Relaxed surfaces of ReOCl2F32Ta5Cs6 (P1)

Miller indices refer to the conventional cell with roughly a = 9.4 Å, b = 8.1 Å, c = 12.3 Å, alpha = 76.8°, beta = 76.1°, gamma = 75.0°. A slab's termination, or an adsorbate's site, needn't be the most stable one. Unless it was free, the lattice is the bulk crystal's, which may come from another functional.

A (101) slab (4 Cl, 12 Cs, 64 F, 2 O, 2 Re and 10 Ta atoms), relaxed in r2SCAN+rVV10 with the first 40 atoms held:
94
Lattice="8.0463 0 0 -0.3444 13.472 0 0 0 31.7128" pbc="T T F"
F 6.935 1.334 13.187
F 4.076 10.452 13.201
F 1.499 6.127 13.355
Re 7.528 13.112 13.383
Cs 6.486 4.35 13.704
Ta 2.46 4.52 13.675
Ta 5.139 8.949 13.702
Cs 1.114 9.12 13.782
Cs 3.813 13.429 13.852
F 3.396 2.912 14.111
F 6.184 7.442 14.216
F 1 12.187 14.18
F 3.663 5.501 14.789
F 6.282 10.048 14.766
F 1.289 4.126 15.14
F 3.957 8.72 15.189
Cl 6.821 13.289 15.546
F 0.647 7.014 16.167
F 6.159 2.639 16.274
F 3.563 11.576 16.311
F 6.483 5.484 16.646
F 3.973 1.089 16.695
F 1.372 10.042 16.734
F 3.907 3.67 17.304
F 6.445 8.064 17.252
Cs 3.542 6.869 17.428
F 1.301 12.649 17.413
Cs 1.043 2.135 17.522
Ta 7.609 6.607 17.691
Ta 5.063 2.227 17.782
Ta 2.453 11.193 17.814
Cs 6.476 10.979 17.922
F 0.731 5.152 18.082
F 6.187 0.744 18.207
F 3.634 9.747 18.226
F 0.665 7.792 18.707
F 6.202 3.32 18.842
F 3.535 12.318 18.901
F 6.561 6.262 19.237
F 1.342 10.744 19.303
F 6.391 2.448 8.294
F 3.692 11.529 8.314
F 1.229 7.147 8.414
F 1.349 10.16 8.749
F 7.134 5.515 8.816
F 4.04 1.172 8.903
F 6.858 8.13 9.292
F 1.422 12.742 9.263
Cs 1.249 2.583 9.378
F 4.251 3.726 9.431
Cs 6.52 11.117 9.646
Ta 2.51 11.262 9.776
Ta 5.329 2.189 9.853
Cs 4.077 6.737 9.92
Ta 0.052 6.781 9.851
F 6.399 0.647 10.205
F 3.584 9.729 10.219
F 1.286 5.406 10.364
F 6.559 3.314 10.793
F 1.01 8.016 10.938
F 3.658 12.333 10.859
F 6.955 6.368 11.332
F 1.376 10.939 11.285
F 4.359 1.941 11.469
Cl 1.4 0.608 12.054
F 3.674 4.809 12.23
F 6.251 9.195 12.172
F 1.268 3.622 12.505
O 6.644 11.979 12.552
F 3.98 7.815 12.695
F 3.92 1.863 19.267
F 0.745 0.051 20.085
Cl 3.502 5.046 20.225
F 6.068 9.156 20.217
F 3.656 8.042 20.404
O 1.127 2.857 20.615
F 6.213 12.135 20.623
F 6.681 1.279 21.258
F 0.981 5.62 21.406
F 3.891 10.496 21.373
Re 1.984 3.949 21.524
Cs 0.813 8.648 21.59
Ta 4.835 8.863 21.66
Ta 7.407 13.207 21.662
Cs 3.412 13.468 21.68
Cs 6.329 4.261 21.799
F 5.747 7.218 22.021
F 0.438 11.682 22.052
F 3.551 3.02 22.221
F 0.929 0.78 22.669
F 6.057 9.749 22.803
F 3.599 8.443 23.037
F 6.274 12.934 23.152
Cl 1.32 3.982 23.711

A (101) slab (4 Cl, 12 Cs, 64 F, 2 O, 2 Re and 10 Ta atoms), relaxed in r2SCAN+rVV10 with the first 36 atoms held:
94
Lattice="8.0463 0 0 -0.3444 13.472 0 0 0 31.5371" pbc="T T F"
F 4.205 3.722 13.32
F 1.323 12.8 13.372
Cs 1.302 2.527 13.496
F 7.107 8.307 13.481
Cs 6.505 11.265 13.589
Ta 5.369 2.265 13.759
Ta 2.478 11.357 13.85
Ta 0.213 6.85 13.882
Cs 4.236 6.637 13.989
F 6.538 0.81 14.149
F 1.394 5.405 14.294
F 3.602 9.874 14.275
F 6.471 3.45 14.775
F 3.618 12.45 14.91
F 1.295 7.976 14.968
F 4.321 1.92 15.305
F 1.332 10.978 15.327
F 7.149 6.401 15.37
Cl 1.422 0.642 16.167
F 6.257 9.198 16.227
F 3.686 4.779 16.281
F 1.256 3.643 16.547
O 6.649 11.994 16.57
F 3.984 7.811 16.744
F 6.935 1.334 17.231
F 4.076 10.452 17.245
F 1.499 6.127 17.399
Re 7.528 13.112 17.427
Cs 6.486 4.35 17.749
Ta 2.46 4.52 17.719
Ta 5.139 8.949 17.747
Cs 1.114 9.12 17.826
Cs 3.813 13.429 17.897
F 3.396 2.912 18.155
F 1 12.187 18.224
F 6.184 7.442 18.26
Cl 6.73 9.804 7.749
F 1.248 0.393 8.35
O 4.336 7.643 8.36
F 4.081 4.698 8.454
F 6.446 12.814 8.661
F 1.6 3.565 8.837
F 4.225 10.439 9.027
Re 5.248 8.778 9.146
F 1.885 6.158 9.317
F 7.138 1.82 9.455
Ta 0.019 0.188 9.768
F 6.832 7.83 9.804
Ta 2.823 4.584 9.86
Cs 6.859 4.79 9.939
Cs 1.47 9.109 9.917
Cs 3.69 13.43 9.86
F 0.57 12.013 10.198
F 3.699 2.995 10.456
F 1.242 1.13 10.902
F 3.997 5.637 10.953
F 1.602 4.464 11.34
F 6.575 13.293 11.271
Cl 4.709 8.925 11.381
F 6.445 2.685 12.233
F 3.576 11.743 12.334
F 1.304 7.251 12.37
F 4.242 1.13 12.726
F 7.164 5.709 12.804
F 1.391 10.219 12.756
F 3.653 5.497 18.85
F 6.271 10.065 18.805
F 1.283 4.118 19.181
F 3.978 8.68 19.245
Cl 6.837 13.3 19.602
F 0.832 7.044 20.119
F 6.095 2.689 20.298
F 3.541 11.533 20.276
F 6.663 5.535 20.572
F 3.944 1.142 20.692
F 1.236 10.2 20.696
F 6.611 8.171 21.097
F 3.852 3.737 21.366
F 1.417 12.809 21.45
Cs 0.998 2.279 21.599
Cs 3.718 6.734 21.571
Ta 7.74 6.711 21.622
Ta 5.007 2.267 21.818
Ta 2.42 11.227 21.796
Cs 6.414 10.984 21.98
F 0.829 5.259 22.132
F 3.465 9.665 22.191
F 6.159 0.812 22.265
F 0.789 7.876 22.64
F 6.121 3.395 22.853
F 3.655 12.194 22.862
F 6.56 6.452 23.079
F 3.817 1.911 23.244
F 1.257 10.897 23.257

A (001) slab (2 Cl, 6 Cs, 32 F, 1 O, 1 Re and 5 Ta atoms), relaxed in r2SCAN+rVV10 with the first 16 atoms held:
47
Lattice="8.0463 0 0 2.24 9.082 0 0 0 27.3519" pbc="T T F"
F 6.66 7.172 12.104
F 1.645 2.841 12.189
F 3.907 1.36 12.604
F 8.841 5.678 12.719
F 3.879 3.989 13.191
F 8.866 8.354 13.207
Cs 3.698 7.046 13.552
Ta 2.798 2.497 13.659
Ta 7.723 6.894 13.663
Cs 6.82 2.489 13.898
F 1.717 0.998 14.154
F 6.568 5.469 14.184
F 6.542 8.091 14.576
F 1.687 3.589 14.765
F 3.979 2.167 15.126
F 8.768 6.625 15.232
Cl 3.539 8.107 8.049
F 6.742 0.057 8.288
F 3.796 4.896 8.331
F 6.165 3.613 8.634
F 6.111 6.153 9.295
Cs 9.036 4.308 9.73
Ta 5.031 4.649 9.747
Re 10.124 8.561 9.736
Cs 4.126 0.077 9.781
F 3.992 3.104 10.222
O 9.362 7.221 10.359
Cl 7.185 1.425 10.718
F 3.902 5.743 10.833
F 3.67 8.827 10.842
F 6.188 4.298 11.235
F 6.855 0.384 16.032
F 4.041 5.082 15.991
F 3.367 8.136 16.442
F 6.301 3.65 16.576
F 0.965 1.699 16.968
F 6.188 6.296 17.089
Cs 4.01 0.225 17.406
Ta 8.036 0.145 17.528
Cs 9.137 4.715 17.549
Ta 5.103 4.788 17.553
F 4.009 3.277 17.984
F 9.256 7.708 18.064
F 6.862 1.23 18.548
F 3.9 5.877 18.532
F 3.465 9.048 18.948
F 6.219 4.542 19.062

A (20-1) slab (6 Cl, 18 Cs, 96 F, 3 O, 3 Re and 15 Ta atoms), relaxed in r2SCAN+rVV10 with the first 47 atoms held:
141
Lattice="8.0463 0 0 0.6375 27.6829 0 0 0 27.6287" pbc="T T F"
O 1.825 23.269 12.072
F 6.483 0.238 12.398
F 3.984 4.819 12.425
F 1.388 9.47 12.505
F 4.594 18.65 12.5
F 6.718 14.379 12.605
F 0.811 12.621 12.782
F 1.369 26.512 12.833
F 6.184 3.323 12.869
F 3.602 7.99 12.967
F 6.856 17.212 12.996
F 4.222 21.937 13.071
F 6.257 5.963 13.364
F 0.647 1.421 13.48
F 1.102 15.18 13.453
Re 2.703 23.091 13.469
F 3.574 10.614 13.633
F 6.785 19.787 13.614
Cl 4.299 24.684 13.702
Cs 6.505 9.282 13.825
Cs 3.901 13.695 13.821
Ta 5.139 4.524 13.913
Cs 1.651 18.095 13.907
Ta 8.246 27.581 13.894
Cs 3.542 0.257 13.989
Ta 2.478 9.103 14.035
Ta 7.922 13.806 13.953
Ta 5.675 18.295 14.038
Cs 7.035 22.844 13.979
Cs 1.114 4.541 14.101
F 6.75 12.342 14.349
F 4.564 16.783 14.398
F 7.198 26.071 14.373
F 3.957 3.124 14.463
F 1.332 7.635 14.45
Cl 1.997 21.309 14.71
F 1.766 24.112 14.835
F 6.445 1.01 14.933
F 4.076 5.713 14.961
F 1.323 10.241 15.043
F 4.522 19.374 15.095
F 6.96 14.891 15.181
F 6.282 4.157 15.398
F 1.078 13.336 15.361
F 1.302 27.298 15.429
F 3.618 8.737 15.513
F 6.757 17.921 15.557
O 4.244 11.773 8.055
Cl 7.008 13.305 8.466
F 1.349 16.309 8.621
F 7.023 20.967 8.632
F 4.614 25.676 8.622
F 1.279 2.626 8.662
F 6.963 7.143 8.679
F 3.623 1.228 9.033
F 3.783 15.1 8.981
F 1.273 19.496 9.045
F 6.935 24.29 9.024
F 1.255 5.739 9.103
F 6.86 10.556 9.111
Re 5.408 11.804 9.232
F 1.314 22.105 9.549
F 3.592 3.81 9.614
F 6.889 26.853 9.633
F 1.178 8.303 9.741
F 3.6 17.642 9.676
Cs 1.737 25.462 9.926
Ta 2.563 16.08 10.046
Cs 6.51 2.209 10.109
Ta 2.489 2.323 10.085
Ta 8.117 6.794 10.139
Cs 1.466 11.41 10.054
Ta 8.226 20.657 10.058
Ta 5.778 25.354 10.086
Cs 4.087 6.783 10.173
Cs 6.522 16.232 10.184
Cs 4.221 20.715 10.299
F 7.02 5.268 10.527
F 1.66 14.462 10.533
F 4.673 23.846 10.509
F 1.433 0.788 10.554
F 5.115 13.083 10.634
F 7.08 19.206 10.577
Cl 4.611 10.266 10.805
F 1.356 17.107 11.125
F 7.162 21.823 11.147
F 4.662 26.49 11.146
F 1.384 3.397 11.217
F 6.975 7.874 11.232
F 3.646 1.995 11.578
F 3.668 15.818 11.602
F 1.307 20.31 11.578
F 6.91 24.994 11.582
F 1.153 6.435 11.677
O 6.714 7.024 16.022
F 4.203 11.824 16.263
F 1.403 16.295 16.288
F 1.506 2.433 16.352
F 6.774 20.941 16.425
F 4.43 25.928 16.507
F 6.391 10.302 16.637
F 6.585 24.208 16.591
F 3.848 1.148 16.774
F 3.618 14.881 16.758
F 0.964 19.49 16.854
F 0.971 5.731 17.163
F 3.627 17.559 17.205
F 6.445 12.923 17.312
F 3.562 3.716 17.507
Re 7.463 6.871 17.496
F 0.846 22.104 17.642
Cs 1.502 25.159 17.584
Cs 6.68 1.889 17.723
F 6.698 26.649 17.7
Cs 3.755 6.721 17.831
Ta 5.331 11.419 17.767
Cs 1.354 11.781 17.821
Ta 2.559 16.089 17.799
Cs 3.834 20.575 17.794
Ta 2.615 2.101 17.891
Cl 0.955 8.509 17.901
Cs 6.583 15.995 17.89
F 4.343 23.62 17.88
Ta 5.512 25.147 17.872
Ta 7.846 20.531 17.964
F 1.612 0.499 18.18
F 4.166 9.985 18.221
F 6.761 18.991 18.306
F 1.439 14.655 18.401
Cl 6.7 5.106 18.74
F 6.377 7.899 18.719
F 4.231 12.569 18.811
F 1.445 17.256 18.786
F 1.378 3.009 18.994
F 6.597 21.504 19.007
F 4.383 25.959 19.149
F 6.521 11.102 19.198
F 3.772 15.857 19.235
F 6.662 24.511 19.229
F 3.807 1.777 19.321
F 0.948 20.187 19.425

A (102) slab (4 Cl, 12 Cs, 64 F, 2 O, 2 Re and 10 Ta atoms), relaxed in r2SCAN+rVV10 with the first 44 atoms held:
94
Lattice="8.0463 0 0 1.8957 19.5185 0 0 0 29.5242" pbc="T T F"
F 3.318 17.749 12.08
F 6.59 13.291 12.32
Ta 8.259 4.661 12.515
F 6.453 0.174 12.719
Cs 4.236 4.51 12.7
O 6.649 10.454 12.867
F 1.295 6.132 13.047
F 8.99 16.638 12.962
Re 7.528 11.824 13.192
F 4.205 1.576 13.281
F 1.394 3.51 13.482
Cs 3.813 12.306 13.491
F 6.257 7.762 13.696
F 6.139 18.492 13.781
Cs 1.302 0.557 13.93
F 7.149 4.86 14.057
F 4.076 9.323 14.112
Ta 5.369 0.426 14.277
F 9.046 11.307 14.297
F 5.814 15.743 14.605
F 6.471 1.922 14.72
F 3.984 6.707 14.734
Cl 6.821 12.87 15.094
F 3.563 17.106 15.124
Ta 5.139 8.156 15.184
Cs 1.114 8.345 15.187
F 8.433 18.776 15.227
F 3.686 3.75 15.551
F 3.628 14.501 15.623
F 6.282 9.594 15.706
F 4.321 0.743 15.829
Cs 8.745 15.793 15.949
F 1.499 5.438 16.021
Ta 4.718 15.984 16.15
F 1.256 2.823 16.258
F 6.184 6.991 16.269
F 3.563 11.62 16.492
F 3.957 8.555 16.635
F 5.858 17.415 16.67
Ta 2.46 4.102 16.97
Cs 6.486 3.959 17.066
F 1.301 13.049 17.06
F 5.842 14.804 17.143
F 1.372 10.392 17.505
F 4.313 0.699 8.352
F 2.018 2.155 8.654
F 3.813 19.099 9.244
F 3.959 8.272 9.294
F 1.654 9.676 9.634
Ta 3.058 1.011 9.741
Cs 7.084 1.131 9.822
F 3.324 16.037 10.049
F 1.628 7.146 10.287
F 4.194 2.435 10.353
Cs 6.798 8.513 10.545
F 9.214 17.794 10.522
Ta 2.761 8.605 10.737
F 8.88 15.207 10.729
F 5.951 19.305 10.833
F 1.271 4.364 10.984
F 1.86 1.395 11.195
F 3.876 10.081 11.232
Ta 2.105 16.409 11.44
F 7.043 5.766 11.534
Cl 9.049 12.167 11.531
Cs 6.108 16.304 11.638
F 3.866 7.428 11.777
F 7.17 3.15 12.037
F 1.617 8.964 12.231
F 3.019 15.086 12.485
Cl 2.805 19.475 17.216
F 3.67 5.449 17.608
F 3.591 16.28 17.638
F 3.413 2.806 18.006
Ta 2.458 11.884 18.03
F 8.573 7.468 18.136
F 6.505 1.026 18.155
Cs 6.491 11.662 18.262
F 1.305 4.372 18.452
F 6.179 8.712 18.557
F 3.624 13.274 18.56
O 8.646 17.629 18.636
Cs 5.667 19.479 18.934
F 3.571 10.671 19.024
Re 9.392 19.081 18.955
F 6.469 6.102 19.171
Cs 3.374 7.73 19.515
F 1.321 12.151 19.521
Ta 7.406 7.699 19.641
F 8.263 9.348 20.036
F 2.956 18.93 19.992
F 8.679 6.801 20.716
Cl 6.618 0.359 20.931
F 6.18 7.909 21.074

A (010) slab (4 Cl, 12 Cs, 64 F, 2 O, 2 Re and 10 Ta atoms), relaxed in r2SCAN+rVV10 with the first 53 atoms held:
94
Lattice="9.3541 0 0 3.1829 11.9804 0 0 0 33.6695" pbc="T T F"
F 5.009 7.653 12.288
F 8.559 3.113 12.528
F 6.883 5.217 12.517
F 7.385 0.249 12.799
F 5.644 2.248 12.9
F 3.002 9.853 13.102
Ta 8.543 4.826 13.37
Cs 4.05 5.085 13.508
F 8.051 11.698 13.466
F 2.118 7.368 13.597
F 9.767 9.391 13.742
F 10.234 4.494 14.192
F 8.532 6.544 14.189
Cs 6.732 9.104 14.548
Cl 3.179 2.05 14.568
Ta 11.449 9.027 14.553
F 7.63 4.108 14.877
F 4.999 11.615 15.051
O 9.315 1.843 15.225
F 3.775 8.593 15.352
F 11.387 10.665 15.528
Cs 6.4 1.157 15.911
Re 1.421 1.363 15.852
F 5.815 6.343 15.906
F 10.598 8.162 16.033
F 5.079 3.82 16.446
F 3.307 5.841 16.643
F 8.536 10.366 16.868
F 2.035 2.763 17.06
Cs 9.653 5.321 17.207
Ta 5.021 5.461 17.402
F 7.992 7.842 17.623
F 6.054 9.63 17.571
Cl 1.194 0.165 17.764
F 8.437 2.612 18.168
F 6.728 5.107 18.16
F 4.984 7.102 18.383
Cs 2.945 9.285 18.45
Ta 7.749 9.552 18.416
F 7.613 0.138 18.757
F 5.911 2.166 18.928
F 4.183 4.63 18.901
F 7.599 11.31 19.15
F 9.443 9.356 19.278
F 1.995 6.726 19.526
Ta 7.628 1.802 19.694
Cs 3.006 1.948 19.881
F 6.936 8.877 20.004
F 10.485 4.337 20.244
F 8.81 6.441 20.233
F 9.312 1.472 20.514
F 7.571 3.472 20.615
Cs 5.976 6.309 21.224
F 3.388 4.473 8.219
F 6.593 9.186 9.193
F 2.204 2.271 9.347
F 10.233 4.588 9.295
Cs 7.218 4.182 9.676
Ta 2.617 4.037 9.879
F 5.704 6.727 9.856
F 4.023 8.897 10.103
F 6.591 1.422 10.511
F 4.392 3.665 10.502
F 2.825 5.814 10.584
Ta 5.769 8.432 10.703
Cs 10.43 8.234 10.805
F 9.03 10.891 11.057
F 3.977 0.892 11.227
F 7.491 7.999 11.43
F 2.011 3.516 11.628
F 5.866 10.088 11.663
F 9.369 5.576 11.819
Ta 5.686 0.574 11.968
Cs 1.039 0.601 12.053
F 4.999 11.038 20.639
Ta 10.487 6.052 21.091
F 6.798 0.988 21.218
F 4.038 8.593 21.24
F 11.814 10.68 21.362
F 2.813 5.712 21.879
F 10.405 7.76 21.911
Cs 8.846 10.283 22.143
Ta 4.153 10.274 22.173
Cl 4.936 3.367 22.492
F 9.529 5.261 22.547
F 3.933 0.697 22.567
F 5.842 9.694 22.829
F 1.02 0.003 23.02
Cs 8.697 2.473 23.473
F 3.242 9.57 23.663
Re 4.342 1.801 24.101
F 6.041 2.324 24.848
O 2.981 2.388 24.841
Cl 8.014 11.77 25.128

A (10-1) slab (4 Cl, 12 Cs, 64 F, 2 O, 2 Re and 10 Ta atoms), relaxed in r2SCAN+rVV10 with the first 44 atoms held:
94
Lattice="8.0463 0 0 3.2219 16.6563 0 0 0 30.8586" pbc="T T F"
Re 5.288 10.494 12.302
F 9.705 15.441 12.386
Cs 9.619 10.135 12.74
Cl 6.884 11.99 12.899
F 7.107 6.501 13.017
F 1.295 4.981 13.127
Cl 4.581 8.473 13.093
F 3.984 3.233 13.48
F 6.184 1.675 13.563
F 3.869 16.339 13.713
Ta 10.831 14.762 13.762
F 4.35 11.169 13.869
F 9.782 13.182 13.876
Cs 6.764 15.089 13.937
F 9.434 7.738 14.642
F 6.257 4.127 14.66
F 3.602 6.191 14.746
Ta 5.139 2.6 14.859
Cs 1.114 2.573 15.045
F 9.667 15.601 15.031
F 3.957 1.11 15.067
F 3.887 14.129 15.189
F 8.858 10.737 15.645
Cs 6.505 7.247 15.881
F 6.718 12.488 15.883
Ta 2.478 7.024 16.044
F 3.574 8.587 16.006
F 1.332 5.5 16.106
F 6.282 1.897 16.217
F 4.076 3.512 16.154
F 1.372 0.01 16.776
Cs 3.901 11.54 16.906
F 9.148 13.07 16.894
F 6.856 15.152 16.923
F 6.75 10.1 17.104
Ta 7.922 11.617 17.06
F 9.369 7.897 17.289
O 6.649 4.602 17.436
F 3.618 6.323 17.396
Cs 9.698 15.798 18.015
F 1 3.073 18.097
F 4.564 14.408 18.187
Ta 5.675 15.962 18.189
F 9.125 10.832 18.32
F 7.443 14.243 8.201
F 9.736 12.76 8.323
F 1.335 1.901 9.307
F 3.63 0.396 9.358
Cs 4.562 13.718 9.5
F 9.706 15.102 9.516
F 7.409 12.047 9.645
Ta 8.554 13.558 9.578
F 3.703 2.824 10.41
F 7.062 6.283 10.366
F 1.337 4.825 10.467
Cs 6.585 1.246 10.643
Ta 2.558 1.309 10.626
F 4.702 16.389 10.826
F 7.44 14.443 10.861
O 4.437 10.964 10.951
F 9.649 12.806 10.958
Cs 4.18 5.498 11.622
F 9.35 7.206 11.617
Ta 8.23 5.663 11.723
F 7.132 4.086 11.809
F 6.833 9.456 11.793
F 3.732 0.688 12.007
F 1.492 2.161 11.96
F 3.965 13.974 12.49
F 3.598 0.841 18.15
F 6.926 12.391 18.483
Re 7.492 4.083 18.774
F 6.429 7.564 18.842
F 4.225 9.11 18.854
Cs 3.783 3.776 19.154
F 1.337 0.131 19.458
Cl 9.053 5.56 19.54
Cl 6.795 2.069 19.595
F 6.757 15.227 19.583
F 9.266 13.445 19.818
F 6.457 9.955 20.113
F 3.384 11.875 20.073
F 6.443 4.769 20.244
Ta 5.367 8.366 20.209
F 4.213 6.861 20.325
Cs 9.444 8.765 20.347
F 3.451 14.429 20.933
Cs 6.333 12.767 21.313
Ta 10.387 12.935 21.285
F 6.577 7.736 21.515
F 4.282 9.235 21.511
F 9.229 11.427 21.588
F 9.245 13.918 22.433
F 3.515 12.426 22.683

A (201) slab (6 Cl, 18 Cs, 96 F, 3 O, 3 Re and 15 Ta atoms), relaxed in r2SCAN+rVV10 with the first 95 atoms held:
141
Lattice="8.0463 0 0 -2.9287 23.9681 0 0 0 33.985" pbc="T T F"
F 1.836 8.593 12.494
Cs 1.651 18.783 12.638
Cl -1.162 12.405 12.696
F 4.522 20.526 12.714
F -1.196 22.568 12.674
F 3.919 0.202 12.792
Re 5.288 11.04 13.551
F 1.717 6.298 13.793
F 4.042 7.691 13.836
Cs 3.92 23.28 13.801
F 4.35 12.704 13.93
F 4.564 18.101 13.862
F 6.806 9.903 13.995
F -1.289 19.719 14.007
F 1.018 21.74 13.984
F 1.667 0.832 14.107
F 4.243 2.762 14.09
F 6.453 4.364 14.147
Cs 1.573 11.183 14.1
F -1.328 15.108 14.053
Ta -0.106 23.28 14.077
F 1.102 16.268 14.18
F 6.538 1.971 15.333
Cs 1.302 3.807 15.288
F 0.811 13.883 15.327
F -1.253 22.431 15.344
Ta 5.369 3.472 15.449
Cs 3.901 15.375 15.422
F 1.034 23.958 15.44
F 4.205 4.992 15.52
Ta -0.124 15.545 15.451
F 1.399 18.973 15.626
F 3.673 20.453 15.6
F 7.178 7.03 15.69
Cl 4.581 10.487 15.65
F -1.086 17.167 15.684
F 1.323 8.617 15.802
F -1.296 14.686 16.702
F 4.321 2.633 16.792
F 6.471 4.251 16.802
F 1.078 16.099 16.828
F 3.599 18.121 16.933
O 4.065 22.975 16.855
F 1.394 6.255 16.999
Ta 2.555 19.713 16.95
F 1.491 21.297 16.978
Cs 4.236 7.518 17.121
Ta 0.213 7.756 17.091
Cs -1.471 19.847 17.083
Cl 1.422 1.141 17.18
F -0.939 9.262 17.198
F 1.388 11.304 17.157
F 3.574 12.906 17.276
Re 4.943 23.744 18.034
F 7.149 6.837 18.345
Cs 6.505 12.016 18.284
F 1.373 19.002 18.276
F 3.697 20.395 18.32
F 6.935 1.439 18.414
F 1.256 3.844 18.537
F 1.295 8.455 18.49
F 3.602 10.476 18.468
F -1.585 22.607 18.479
Ta 2.478 12.016 18.561
F 1.323 13.536 18.59
F 3.899 15.466 18.573
F -1.938 17.068 18.631
Cs 1.229 23.887 18.583
F 3.686 5.004 18.664
F 3.396 2.619 19.81
F 1.332 11.167 19.828
F 6.193 14.675 19.817
Cs 0.958 16.511 19.772
Cs 6.486 4.111 19.905
Ta 2.46 4.281 19.934
F 3.618 12.694 19.924
Ta 5.025 16.177 19.933
F 3.861 17.697 20.004
F 3.984 7.709 20.109
F 6.257 9.189 20.084
Cl 4.237 23.191 20.134
F 1.499 5.903 20.167
F -1.212 19.734 20.174
F 0.978 21.321 20.285
F 1.289 3.422 21.185
F 3.663 4.835 21.311
O -1.397 11.711 21.338
F 3.976 15.337 21.276
F -1.92 16.955 21.285
F 6.184 6.857 21.417
Ta 5.139 8.449 21.434
F 1.05 18.96 21.482
Cs 1.114 8.583 21.566
Cs 3.891 20.223 21.605
Ta -0.131 20.46 21.575
F -1.111 9.828 8.215
F 1.235 11.258 8.235
Cs 4.046 10.324 9.369
F 1.153 8.933 9.461
Ta 0.083 10.503 9.539
F -1.016 12.071 9.601
F 3.762 15.333 9.666
F 1.407 13.928 9.819
Cs -1.387 15.101 10.739
F -1.048 9.655 10.846
F 1.234 11.163 10.911
F 3.758 13.005 10.89
Ta 2.692 14.582 11.049
F 4.027 7.757 11.11
F 1.609 16.169 11.139
F 1.71 6.27 11.177
F 4.584 18.29 11.229
F -1.221 19.815 11.327
F 3.909 15.368 12.303
O 4.407 10.266 12.377
F 3.966 5.442 12.456
Ta 2.898 6.999 12.453
F 1.729 13.828 12.504
F -1.206 17.487 12.521
Ta 5.682 19.017 12.604
Cs 6.924 7.18 12.668
F 4.089 10.055 21.446
F -1.334 21.909 21.712
Cl 0.896 13.99 21.954
Re -0.596 12.403 22.618
F 6.333 9.131 22.744
F 3.957 7.795 22.765
F -1.185 19.494 22.85
F 0.985 11.3 22.931
F 0.989 21.2 22.903
Cs 3.738 12.615 23.03
F 1.603 16.728 22.988
F -1.668 13.967 23.094
F 4.138 17.634 23.079
Cs -1.242 16.701 24.186
F 3.491 15.331 24.313
Ta 2.832 17.131 24.397
F 2.267 18.934 24.399
Cl -1.237 11.646 24.673
F 1.479 16.656 25.641
F 4.138 17.458 25.734

A (100) slab (4 Cl, 12 Cs, 64 F, 2 O, 2 Re and 10 Ta atoms), relaxed in r2SCAN+rVV10 with the first 56 atoms held:
94
Lattice="8.0463 0 0 -2.5844 12.1236 0 0 0 35.7695" pbc="T T F"
Cs -1.126 8.813 12.757
F 6.453 5.658 13.167
F 1.836 10.198 13.196
F 6.538 2.996 13.385
F 1.717 7.586 13.554
O 4.409 11.803 13.702
Ta 5.369 4.348 14.048
Cs 1.302 4.718 14.022
F 4.042 8.864 14.109
F 4.205 5.734 14.676
Cl 1.422 1.542 14.793
F 4.321 3.071 14.985
F -1.24 10.861 15.075
Re 5.288 12.081 15.083
F 6.471 4.572 15.592
F -0.868 7.564 15.587
Cs 1.573 12.011 15.645
F 6.935 1.363 16.05
F 1.323 8.998 16.278
F 1.394 6.361 16.517
Cl 4.581 10.791 16.828
F 1.256 3.552 17.054
Cs 4.236 7.489 17.098
Ta 0.213 7.72 17.157
F 3.686 4.582 17.6
F 3.396 1.943 17.784
F -0.939 9.081 17.814
F -0.898 6.403 17.983
Cs 6.486 3.294 18.424
Ta 2.46 3.44 18.514
F 1.388 10.993 18.531
F 1.295 7.853 18.716
F 6.159 0.314 19.234
F 1.499 4.861 19.33
F 1.289 2.18 19.358
F 3.602 9.739 19.442
Cs -1.542 11.237 19.841
F 3.984 6.561 19.944
F 3.663 3.446 19.998
Ta 2.478 11.135 20.098
F 6.257 7.945 20.467
F 3.907 0.413 20.688
F 6.184 5.286 20.844
F 1.332 9.878 20.961
F 6.483 2.212 21.385
Ta 5.139 6.758 21.449
Cs 1.114 6.834 21.621
F 3.618 11.261 21.615
F 0.647 3.679 22.031
F 4.076 8.22 22.06
F 0.731 1.018 22.248
F 3.957 5.608 22.418
O -1.397 9.825 22.566
Ta -0.437 2.37 22.911
Cs 3.542 2.74 22.886
F 6.282 6.886 22.973
F 6.465 5.201 8.264
F 0.877 6.329 8.661
F 0.593 3.75 9.218
F 1.788 0.736 9.693
Ta -0.35 5.333 9.7
Cs 3.65 5.188 9.785
F 4.028 2.219 10.205
F -1.313 6.854 10.332
F 1.544 11.732 10.541
F 6.527 4.182 10.701
Cs 6.97 1.161 10.941
F 1.747 8.537 11.086
Ta 2.956 0.955 11.175
F 0.836 5.521 11.201
F 4.071 9.89 11.618
F 1.848 2.406 11.761
F 3.916 7.234 11.993
F -0.73 11.82 12.102
F 4.203 4.186 12.546
Ta 2.893 8.742 12.577
F 4.09 1.153 12.696
F 6.404 3.758 23.487
F 6.538 1.115 23.849
Cl 0.942 11.752 23.912
F 0.938 8.894 23.954
Re -0.611 10.09 24.007
F 0.609 2.705 24.462
F 1.678 5.875 24.514
Cs 3.718 10.005 24.512
F 4.143 7.005 24.833
F -1.695 11.435 24.884
F 3.761 4.426 25.39
Cs 6.89 5.396 25.817
Cl -1.277 8.789 25.767
Ta 2.927 6.06 25.966
F 2.236 7.749 26.457
F 1.649 5.179 27.061
F 4.225 6.09 27.35
